Crystal record: Ba4Hg2AsP3 (P1)

Ba4Hg2AsP3 was modelled from Ba2HgAs2 (Cmc21; itself a constructed crystal) by replacing 75% of the As by P in an ordered pattern, then rearranging the P and As atoms into a pattern of space group P1.

Method
VASP relaxed the cell in HSE06, with PBE PAW potentials (P, As, Ba_sv_GW, Hg), a 520 eV cutoff, Gaussian smearing of 0.02 eV, 25% exact exchange screened at 0.2 1/Å, and energies, forces and stresses corrected to twice the k-points along each axis by r2SCAN's change. A copy was also relaxed with r2SCAN (VASP).

Computing times, on virtual CPUs of a shared Intel Xeon server
Method | k-points | One run
HSE06 (VASP) | 2×2×2 | not given
r2SCAN (VASP) | 3×3×3 | not given
MGGAC (VASP) | 3×3×3 | not given
GLLB-SC (GPAW) | 3×3×3 | 9.2 min on 2 CPUs
r2SCAN0 (VASP) | 2×2×2 | not given
One run is the wall time to compute the 20-atom cell from scratch, at fixed geometry with those k-points, plus any analysis of its bands, orbitals and charges, which differs between methods. Semilocal runs correct the energies, forces and stresses of HSE06 (VASP) for a coarse k-mesh, and a single run's time leaves them out.

Spin-orbit coupling is left out of the properties listed below, though the crystal holds Hg. The formation energy's elemental references include orthorhombic P. The HSE06 k-mesh is coarse, which can put its gap about 0.1 eV off.

Properties
Method | Band gap (eV) | Formation energy (eV/atom) | Volume per atom (Å³)
HSE06 | 0.88 | −0.962 | 31.08
r2SCAN | 0.55 | −1.013 | 31.52

In HSE06 the gap is direct in this ordered cell; the valence edge is mainly P p and As p. r2SCAN0 typically makes a semiconductor's gap 0.7 eV too wide. The hybrid r2SCAN0 in the program VASP disagrees on the band gap, giving 1.62 eV. PBEsol in the program VASP disagrees on the band gap, giving 0.29 eV.

Stability
At 0 K, the machine-learned potential MACE-MPA-0 finds no imaginary vibration in a supercell of 40 atoms. In HSE06 another ordering, of space group P1, lies 4 meV/atom lower.

Structure
The crystal is triclinic, P1 (No. 1), with a = 8.928 Å, b = 9.010 Å, c = 9.168 Å, α = 60.6°, β = 83.1°, γ = 75.4°. Its sites are P (0.660, 0.701, 0.769), (0.660, 0.203, 0.763), (0.344, 0.781, 0.266), (0.123, 0.872, 0.693), (0.878, 0.684, 0.195), (0.878, 0.183, 0.193); As (0.347, 0.282, 0.262), (0.125, 0.370, 0.698); Ba (0.921, 0.773, 0.498), (0.926, 0.268, 0.496), (0.071, 0.485, 0.998), (0.076, 0.979, 0.000), (0.594, 0.023, 0.151), (0.596, 0.526, 0.157), (0.411, 0.571, 0.657), (0.411, 0.065, 0.659); Hg (0.199, 0.018, 0.355), (0.199, 0.529, 0.352), (0.801, 0.370, 0.856), (0.800, 0.875, 0.854).